Relaxed structures from a DFT study of the reaction GaCl3(g) → GaCl2* + Cl* (dissociative adsorption) at the two atoms of one dimer (bare As and bare As) on clean GaAs(001)-β2(2×4)

They can include metastable forms and reference structures, such as a clean host or a free molecule. Learned potentials proposed many of the starting structures, and made any amorphous part.

A slab (As56Cl3Ga45H24), relaxed in r2SCAN+rVV10 with the first 56 atoms held:
128
Lattice="15.9741 0 0 0 15.9741 0 0 0 25" pbc="T T F"
H 0.833 0 6
H 3.16 0 6
H 7.154 0 6
H 8.82 0 6
H 11.147 0 6
H 15.141 0 6
H 3.16 3.994 6
H 4.827 3.994 6
H 7.154 3.994 6
H 11.147 3.994 6
H 12.814 3.994 6
H 15.141 3.994 6
H 0.833 7.987 6
H 3.16 7.987 6
H 7.154 7.987 6
H 8.82 7.987 6
H 11.147 7.987 6
H 15.141 7.987 6
H 3.16 11.981 6
H 4.827 11.981 6
H 7.154 11.981 6
H 11.147 11.981 6
H 12.814 11.981 6
H 15.141 11.981 6
As 1.997 0 6.994
As 5.99 0 6.994
As 9.984 0 6.994
As 13.977 0 6.994
As 1.997 3.994 6.994
As 5.99 3.994 6.994
As 9.984 3.994 6.994
As 13.977 3.994 6.994
As 1.997 7.987 6.994
As 5.99 7.987 6.994
As 9.984 7.987 6.994
As 13.977 7.987 6.994
As 1.997 11.981 6.994
As 5.99 11.981 6.994
As 9.984 11.981 6.994
As 13.977 11.981 6.994
Ga 1.997 1.997 8.406
Ga 5.99 1.997 8.406
Ga 9.984 1.997 8.406
Ga 13.977 1.997 8.406
Ga 1.997 5.99 8.406
Ga 5.99 5.99 8.406
Ga 9.984 5.99 8.406
Ga 13.977 5.99 8.406
Ga 1.997 9.984 8.406
Ga 5.99 9.984 8.406
Ga 9.984 9.984 8.406
Ga 13.977 9.984 8.406
Ga 1.997 13.977 8.406
Ga 5.99 13.977 8.406
Ga 9.984 13.977 8.406
Ga 13.977 13.977 8.406
As 4.013 2.005 9.807
As 11.971 1.955 9.76
As 0.047 2.074 9.758
As 8.004 2.073 9.807
As 8.002 5.924 9.814
As 4.015 5.982 9.811
As 11.972 9.95 9.767
As 4.015 9.998 9.811
As 0.047 10.064 9.758
As 8.004 10.07 9.807
As 8.002 13.892 9.813
As 4.014 13.97 9.811
As 15.955 5.949 9.894
As 12.052 5.983 9.895
As 15.955 13.939 9.895
As 12.048 13.977 9.904
Ga 8.077 8.006 11.088
Ga 8.056 15.969 11.084
Ga 4.075 0.001 11.162
Ga 12.324 0.068 11.237
Ga 15.782 0.103 11.161
Ga 4.08 7.991 11.157
Ga 12.347 8.045 11.222
Ga 15.776 8.09 11.153
Ga 12.209 3.883 11.26
Ga 15.915 3.919 11.347
Ga 4.093 3.991 11.281
Ga 8.049 3.996 11.342
Ga 12.192 11.883 11.283
Ga 15.905 11.91 11.346
Ga 4.091 11.986 11.289
Ga 8.067 11.974 11.36
As 1.942 7.988 12.436
As 10.175 7.968 12.403
As 10.145 15.963 12.438
As 1.947 0.011 12.451
As 6.083 0.002 12.473
As 6.092 7.995 12.481
As 14.076 0.732 12.817
As 14.034 3.27 12.811
As 2.085 3.983 12.757
As 6.052 3.991 12.833
As 10.094 3.965 12.753
As 14.081 8.719 12.818
As 14.033 11.257 12.818
As 2.076 11.987 12.758
As 6.059 12.011 12.847
As 10.083 11.985 12.774
Ga 2.676 1.849 13.824
Ga 9.461 1.844 13.811
Ga 2.654 6.132 13.797
Ga 9.508 6.106 13.775
Ga 2.607 9.838 13.816
Ga 2.666 14.133 13.813
Ga 9.802 9.818 13.901
Ga 9.479 14.118 13.852
Ga 6.068 1.801 14.106
Ga 6.05 6.177 14.094
Ga 5.88 9.828 14.068
Ga 6.08 14.202 14.135
As 7.943 9.109 15.332
As 4.124 1.257 15.618
As 8.014 1.289 15.613
As 8.033 6.643 15.586
As 4.1 6.726 15.599
As 4.038 9.236 15.628
As 4.114 14.723 15.614
As 8.024 14.755 15.644
Cl 11.342 9.757 15.688
Ga 9.412 9.872 17.115
Cl 9.185 11.98 17.466
Cl 9.822 8.585 18.762

A slab (As56Cl3Ga45H24), relaxed in r2SCAN+rVV10 with the first 56 atoms held:
128
Lattice="15.9741 0 0 0 15.9741 0 0 0 25" pbc="T T F"
H 0.833 0 6
H 3.16 0 6
H 7.154 0 6
H 8.82 0 6
H 11.147 0 6
H 15.141 0 6
H 3.16 3.994 6
H 4.827 3.994 6
H 7.154 3.994 6
H 11.147 3.994 6
H 12.814 3.994 6
H 15.141 3.994 6
H 0.833 7.987 6
H 3.16 7.987 6
H 7.154 7.987 6
H 8.82 7.987 6
H 11.147 7.987 6
H 15.141 7.987 6
H 3.16 11.981 6
H 4.827 11.981 6
H 7.154 11.981 6
H 11.147 11.981 6
H 12.814 11.981 6
H 15.141 11.981 6
As 1.997 0 6.994
As 5.99 0 6.994
As 9.984 0 6.994
As 13.977 0 6.994
As 1.997 3.994 6.994
As 5.99 3.994 6.994
As 9.984 3.994 6.994
As 13.977 3.994 6.994
As 1.997 7.987 6.994
As 5.99 7.987 6.994
As 9.984 7.987 6.994
As 13.977 7.987 6.994
As 1.997 11.981 6.994
As 5.99 11.981 6.994
As 9.984 11.981 6.994
As 13.977 11.981 6.994
Ga 1.997 1.997 8.406
Ga 5.99 1.997 8.406
Ga 9.984 1.997 8.406
Ga 13.977 1.997 8.406
Ga 1.997 5.99 8.406
Ga 5.99 5.99 8.406
Ga 9.984 5.99 8.406
Ga 13.977 5.99 8.406
Ga 1.997 9.984 8.406
Ga 5.99 9.984 8.406
Ga 9.984 9.984 8.406
Ga 13.977 9.984 8.406
Ga 1.997 13.977 8.406
Ga 5.99 13.977 8.406
Ga 9.984 13.977 8.406
Ga 13.977 13.977 8.406
As 4.012 1.991 9.805
As 11.971 1.978 9.762
As 0.046 2.072 9.758
As 8.001 2.072 9.798
As 8 5.921 9.8
As 4.016 5.974 9.81
As 4.018 9.985 9.822
As 11.976 9.958 9.765
As 0.05 10.063 9.755
As 8.002 10.068 9.806
As 8.005 13.888 9.813
As 4.011 13.963 9.803
As 12.045 6.004 9.914
As 15.955 5.951 9.893
As 15.956 13.937 9.896
As 12.05 13.988 9.898
Ga 8.12 7.992 11.067
Ga 8.06 15.972 11.071
Ga 12.326 0.083 11.224
Ga 15.774 0.102 11.161
Ga 4.093 7.967 11.176
Ga 15.762 8.091 11.151
Ga 4.072 15.962 11.161
Ga 12.173 3.9 11.289
Ga 15.886 3.918 11.34
Ga 4.066 3.977 11.269
Ga 8.068 3.998 11.316
Ga 12.308 8.074 11.258
Ga 12.206 11.893 11.271
Ga 15.909 11.905 11.349
Ga 4.099 11.986 11.287
Ga 8.079 11.973 11.369
As 10.148 0.033 12.422
As 1.94 7.998 12.437
As 10.137 8.054 12.426
As 6.148 8.008 12.48
As 1.944 15.969 12.451
As 6.086 15.964 12.461
As 14.07 0.733 12.816
As 14.021 3.276 12.821
As 6.061 3.92 12.802
As 2.065 3.962 12.751
As 10.036 4.008 12.763
As 14.084 8.718 12.825
As 14.038 11.26 12.817
As 2.086 11.974 12.757
As 6.054 11.986 12.827
As 10.124 12.003 12.765
Ga 2.674 1.828 13.825
Ga 9.454 1.87 13.814
Ga 2.603 6.119 13.778
Ga 2.653 9.835 13.819
Ga 2.667 14.118 13.812
Ga 9.501 14.137 13.79
Ga 5.792 6.112 13.898
Ga 9.709 6.193 13.905
Ga 9.711 9.895 13.972
Ga 6.067 1.748 14.133
Ga 6.028 9.814 14.106
Ga 6.079 14.171 14.101
Cl 11.667 5.977 15.348
As 4.118 1.235 15.627
As 8.027 1.24 15.624
As 4.102 6.714 15.573
As 4.096 9.223 15.607
Cl 11.453 9.418 15.607
As 7.959 9.543 15.579
As 4.128 14.7 15.605
As 8.04 14.702 15.598
As 8.206 7.075 15.733
Ga 10.455 7.536 16.562
Cl 11.073 7.537 18.598
